Relaxed surfaces of KRh2O4 (Pmmn)

Miller indices refer to the conventional cell with roughly a = 6.1 Å, b = 12.6 Å, c = 5.3 Å. A slab's termination, or an adsorbate's site, needn't be the most stable one. Unless it was free, the lattice is the bulk crystal's, which may come from another functional.

A (010) slab (4 K, 16 O and 8 Rh atoms), relaxed in r2SCAN with the first 10 atoms held:
28
Lattice="5.3149 0 0 0 6.1396 0 0 0 27.9161" pbc="T T F"
O 1.755 1.535 11.797
O 1.778 4.605 11.848
O 4.434 0.017 11.865
O 4.434 3.052 11.865
K 0.199 1.535 13.958
K 3.433 4.605 13.958
O 4.434 0.017 16.051
O 1.755 1.535 16.119
O 4.434 3.052 16.051
O 1.778 4.605 16.068
K 1.742 1.535 8.106
O 3.544 1.535 9.858
O 0.881 3.088 9.886
O 0.881 6.122 9.886
O 3.55 4.605 9.96
Rh 5.302 1.535 10.845
Rh 2.66 0 10.874
Rh 2.66 3.07 10.874
Rh 0.005 4.605 10.879
Rh 0.004 4.605 16.986
Rh 5.306 1.535 17.087
Rh 2.658 3.073 17.057
Rh 2.658 6.136 17.057
O 3.526 1.535 17.998
O 0.88 3.092 18.033
O 3.568 4.605 18.031
O 0.88 6.118 18.033
K 0.007 4.605 19.904
